Relaxed structures: R-3m BaTiF6(01-12) on R-3m Sr2NI(10-14)

3 cells of BaTiF6(01-12) on 3 of Sr2NI(10-14), with [2-201] along [20-2-1]; the film is strained by +3.9% and −3.2% in the plane and −0.3% along its normal. The learned potential PET-MAD placed the film on the substrate, for up to three pairs of terminations. DFT then relaxed up to 6 Å on each side of the interface, with the rest of the substrate held and the rest of the film rigid, and the same atoms of each slab alone.

The interface (18 Ba, 108 F, 21 I, 21 N, 42 Sr and 18 Ti atoms), relaxed in r2SCAN+rVV10:
228
Lattice="0 8.9908 0 -12.0082 0 0 0 0 53.76" pbc="T T F"
I -8.008 2.681 7.27
I -4.006 2.681 7.27
I -0.003 2.681 7.27
Sr -10.005 5.628 7.443
Sr -6.002 5.628 7.443
Sr -2 5.628 7.443
N -8.008 7.154 7.908
N -4.005 7.154 7.908
N -0.003 7.154 7.908
Sr -10.01 8.935 7.971
Sr -6.007 8.935 7.971
Sr -2.004 8.935 7.971
Sr -8.009 7.328 10.375
Sr -4.007 7.328 10.375
Sr -0.004 7.328 10.375
N -10.009 0.099 10.608
N -6.007 0.099 10.608
N -2.004 0.099 10.608
I -10.007 4.502 10.562
I -6.004 4.502 10.562
I -2.002 4.502 10.562
Sr -12.007 1.787 10.859
Sr -8.004 1.787 10.859
Sr -4.001 1.787 10.859
Sr -10.007 0.141 13.244
Sr -6.004 0.141 13.244
Sr -2.001 0.141 13.244
N -8.005 1.863 13.559
N -4.003 1.863 13.559
N 0 1.863 13.559
I -8.005 6.358 13.559
I -4.003 6.358 13.559
I 0 6.358 13.559
Sr -10.007 3.584 13.874
Sr -6.004 3.584 13.874
Sr -2.001 3.584 13.874
Sr -8.005 1.923 16.217
Sr -4.003 1.923 16.217
Sr 0 1.923 16.217
N -10.007 3.645 16.532
N -6.004 3.645 16.532
N -2.001 3.645 16.532
I -10.007 8.14 16.532
I -6.004 8.14 16.532
I -2.001 8.14 16.532
Sr -8.005 5.366 16.848
Sr -4.003 5.366 16.848
Sr 0 5.366 16.848
Sr -10.007 3.705 19.19
Sr -6.004 3.705 19.19
Sr -2.001 3.705 19.19
I -8.005 0.931 19.506
I -4.003 0.931 19.506
I 0 0.931 19.506
N -8.005 5.427 19.506
N -4.003 5.427 19.506
N 0 5.427 19.506
Sr -10.007 7.148 19.821
Sr -6.004 7.148 19.821
Sr -2.001 7.148 19.821
Sr -12.005 5.518 22.222
Sr -8.009 5.501 22.234
Sr -4.01 5.507 22.169
I -1.986 2.771 22.375
N -2.021 7.174 22.414
I -6.044 2.717 22.497
N -9.937 7.267 22.494
N -6.078 7.253 22.454
I -9.999 2.755 22.606
Sr -4.053 8.928 22.686
Sr -11.963 8.972 22.741
Sr -8.023 8.905 22.751
N -3.992 0.185 25.103
Sr -2.046 7.364 25.119
N -0.169 0.053 25.164
Sr -10.082 7.322 25.293
Sr -2.017 1.754 25.444
I -3.946 4.524 25.358
Sr -5.799 7.321 25.501
I -8.012 4.613 25.629
I -0.002 4.758 25.607
Sr -5.897 1.79 25.717
N -8.038 0.054 26.087
Sr -10.635 1.254 26.766
F -10.686 7.849 27.539
F -5.726 8.8 27.468
F -1.071 2.509 27.553
F -5.444 6.104 27.691
Ti -7.671 0.004 27.839
F -6.825 2.005 27.939
F -2.769 6.445 28.036
F -7.991 7.139 28.189
F -10.654 3.229 28.498
F -4.204 3.97 28.636
F -9.131 0.878 28.671
F -11.886 0.957 29.045
Ti -4.218 5.775 29.04
Ba -8.053 4.673 29.136
Ba -0.374 7.252 29.221
Ti -0.328 2.784 29.262
Ba -4.611 1.209 29.418
F -0.642 4.618 29.48
F -4.426 7.526 29.767
F -6.844 8.95 29.827
F -2.016 2.507 29.971
F -5.745 5.439 30.152
F -10.328 6.045 30.449
F -3.125 5.46 30.5
F -2.279 8.894 30.461
F -6.613 2.895 30.613
F -11.633 2.711 30.983
F -8.023 6.21 31.527
F -11.95 0.004 31.6
F -4.152 3.117 31.556
F -9.283 3.95 31.597
F -1.352 6.859 31.793
F -5.476 0.912 31.89
Ti -9.694 5.69 32.225
Ba -5.715 7.217 32.201
Ti -1.679 8.654 32.234
Ba -9.704 1.214 32.257
Ti -5.804 2.731 32.304
Ba -1.734 4.124 32.295
F -1.998 1.449 32.746
F -6.094 4.501 32.848
F -11.408 5.295 32.8
F -10.011 7.472 32.765
F -3.417 8.329 32.826
F -7.498 2.36 33.022
F -11.738 2.753 33.636
F -3.733 5.75 33.636
F -7.735 8.747 33.636
F -5.109 2.335 33.965
F -9.112 5.332 33.965
F -1.107 8.329 33.965
F -9.438 2.711 34.726
F -1.433 5.708 34.726
F -5.436 8.705 34.726
F -10.879 0.573 34.76
F -2.874 3.57 34.76
F -6.877 6.567 34.76
Ba -3.142 0.84 35.356
Ti -11.149 2.338 35.358
Ba -7.145 3.836 35.356
Ti -3.143 5.335 35.358
Ba -11.148 6.833 35.356
Ti -7.146 8.332 35.358
F -7.412 1.105 35.957
F -0.847 1.957 35.994
F -11.415 4.101 35.957
F -4.849 4.954 35.994
F -3.41 7.098 35.957
F -8.852 7.951 35.994
F -5.182 2.34 36.752
F -9.185 5.337 36.752
F -1.179 8.334 36.752
F -10.561 1.921 37.08
F -2.556 4.918 37.08
F -6.559 7.915 37.08
F -2.882 2.298 37.842
F -6.885 5.295 37.842
F -10.888 8.292 37.842
F -4.323 0.16 37.875
F -8.326 3.157 37.875
F -0.32 6.154 37.875
Ba -8.594 0.426 38.471
Ti -4.593 1.924 38.473
Ba -0.589 3.423 38.471
Ti -8.595 4.921 38.473
Ba -4.592 6.42 38.471
Ti -0.59 7.918 38.473
F -0.856 0.691 39.072
F -6.298 1.544 39.11
F -4.859 3.688 39.072
F -10.301 4.541 39.11
F -8.861 6.685 39.072
F -2.296 7.538 39.11
F -10.634 1.926 39.867
F -2.628 4.923 39.867
F -6.631 7.92 39.867
F -4.005 1.508 40.195
F -8.008 4.505 40.195
F -0.002 7.502 40.195
F -8.293 1.891 40.96
F -1.711 2.774 41.035
F -0.288 4.888 40.96
F -5.714 5.771 41.035
F -4.29 7.885 40.96
F -9.716 8.768 41.035
Ti -10.008 1.54 41.559
Ti -2.003 4.537 41.559
Ti -6.005 7.534 41.559
Ba -2.031 0.059 41.708
Ba -6.034 3.056 41.708
Ba -10.036 6.053 41.708
F -6.319 0.311 42.13
F -10.322 3.308 42.13
F -2.316 6.305 42.13
F -11.714 1.183 42.22
F -3.708 4.18 42.22
F -7.711 7.177 42.22
F -4.096 1.551 43.112
F -8.098 4.548 43.112
F -0.093 7.545 43.112
F -9.4 1.208 43.323
F -1.395 4.205 43.323
F -5.397 7.202 43.323
F -1.71 1.517 44.074
F -5.713 4.514 44.074
F -9.716 7.511 44.074
F -7.127 2.405 44.204
F -11.13 5.402 44.204
F -3.125 8.399 44.204
Ba -11.464 2.732 44.516
Ba -3.458 5.729 44.516
Ba -7.461 8.726 44.516
Ti -3.433 1.209 44.876
Ti -7.435 4.206 44.876
Ti -11.438 7.203 44.876
F -11.516 0.031 45.263
F -3.51 3.028 45.263
F -7.513 6.025 45.263
F -5.127 0.64 45.414
F -9.129 3.636 45.414
F -1.124 6.633 45.414
F -2.677 0.817 46.441
F -6.68 3.814 46.441
F -10.682 6.811 46.441

The strained slab of R-3m BaTiF6(01-12) alone (18 Ba, 108 F and 18 Ti atoms), relaxed in r2SCAN+rVV10:
144
Lattice="0 8.9908 0 -12.0082 0 0 0 0 33.6" pbc="T T F"
F -9.133 0.414 7.311
F -1.127 3.41 7.311
F -5.128 6.41 7.31
F -6.655 0.668 8.313
F -10.658 3.664 8.314
F -2.651 6.662 8.315
F -0.191 1.242 8.513
F -4.194 4.24 8.512
F -8.197 7.237 8.512
Ti -8.328 0.065 8.867
Ti -0.323 3.062 8.868
Ti -4.325 6.059 8.868
Ba -4.291 1.528 9.206
Ba -8.294 4.525 9.206
Ba -0.287 7.523 9.206
F -8.69 1.868 9.513
F -0.685 4.865 9.512
F -4.688 7.862 9.513
F -2.026 2.714 9.698
F -6.029 5.711 9.697
F -10.031 8.707 9.7
F -2.366 0.017 10.378
F -6.369 3.014 10.378
F -10.371 6.01 10.378
F -11.651 2.772 10.636
F -3.647 5.768 10.636
F -7.647 8.765 10.635
F -0.057 0.114 11.484
F -4.06 3.112 11.484
F -8.063 6.108 11.483
F -5.398 0.958 11.598
F -9.401 3.954 11.599
F -1.396 6.952 11.598
Ba -9.737 1.221 12.015
Ba -1.732 4.218 12.015
Ba -5.734 7.215 12.015
Ti -5.756 2.725 12.149
Ti -9.759 5.722 12.149
Ti -1.754 8.719 12.149
F -2.059 1.494 12.66
F -6.062 4.49 12.66
F -10.065 7.487 12.659
F -7.464 2.364 12.757
F -11.467 5.362 12.757
F -3.462 8.358 12.757
F -11.763 2.769 13.516
F -3.757 5.766 13.516
F -7.76 8.762 13.516
F -5.134 2.35 13.845
F -9.137 5.347 13.845
F -1.131 8.344 13.845
F -10.904 0.589 14.64
F -9.463 2.727 14.606
F -2.899 3.586 14.64
F -1.458 5.724 14.606
F -6.901 6.583 14.64
F -5.46 8.721 14.606
Ba -3.167 0.855 15.236
Ti -11.174 2.353 15.238
Ba -7.17 3.852 15.236
Ti -3.168 5.35 15.238
Ba -11.173 6.849 15.236
Ti -7.171 8.347 15.238
F -7.437 1.12 15.836
F -11.44 4.117 15.836
F -3.434 7.114 15.836
F -0.871 1.973 15.874
F -4.874 4.97 15.874
F -8.877 7.967 15.874
F -5.207 2.355 16.631
F -9.209 5.352 16.631
F -1.204 8.349 16.631
F -10.586 1.937 16.96
F -2.581 4.934 16.96
F -6.583 7.931 16.96
F -2.907 2.313 17.722
F -6.91 5.31 17.722
F -10.912 8.307 17.722
F -4.348 0.175 17.755
F -8.351 3.172 17.755
F -0.345 6.169 17.755
Ba -8.619 0.442 18.351
Ti -4.617 1.94 18.353
Ba -0.614 3.438 18.351
Ti -8.62 4.937 18.353
Ba -4.616 6.435 18.351
Ti -0.615 7.934 18.353
F -0.881 0.707 18.952
F -6.323 1.559 18.99
F -4.883 3.704 18.952
F -10.326 4.556 18.99
F -8.886 6.7 18.952
F -2.32 7.553 18.99
F -10.658 1.942 19.747
F -2.653 4.939 19.747
F -6.656 7.936 19.747
F -4.03 1.523 20.075
F -8.033 4.52 20.075
F -0.027 7.517 20.075
F -8.318 1.907 20.84
F -0.312 4.904 20.84
F -4.315 7.9 20.84
F -1.736 2.79 20.915
F -5.738 5.787 20.915
F -9.741 8.783 20.915
Ti -10.033 1.555 21.439
Ti -2.027 4.552 21.439
Ti -6.03 7.549 21.439
Ba -2.056 0.074 21.588
Ba -6.058 3.071 21.588
Ba -10.061 6.068 21.588
F -6.343 0.327 22.01
F -10.346 3.324 22.01
F -2.341 6.321 22.01
F -11.739 1.199 22.1
F -3.733 4.196 22.1
F -7.736 7.193 22.1
F -4.12 1.567 22.992
F -8.123 4.564 22.992
F -0.118 7.561 22.992
F -9.425 1.224 23.203
F -1.419 4.221 23.203
F -5.422 7.218 23.203
F -1.735 1.532 23.953
F -5.738 4.529 23.953
F -9.741 7.526 23.953
F -7.152 2.421 24.084
F -11.155 5.418 24.084
F -3.149 8.415 24.084
Ba -11.489 2.747 24.396
Ba -3.483 5.744 24.396
Ba -7.486 8.741 24.396
Ti -3.457 1.225 24.756
Ti -7.46 4.222 24.756
Ti -11.463 7.219 24.756
F -11.54 0.046 25.143
F -3.535 3.043 25.143
F -7.538 6.04 25.143
F -5.151 0.655 25.294
F -9.154 3.652 25.294
F -1.149 6.649 25.294
F -2.702 0.833 26.321
F -6.704 3.83 26.321
F -10.707 6.827 26.321
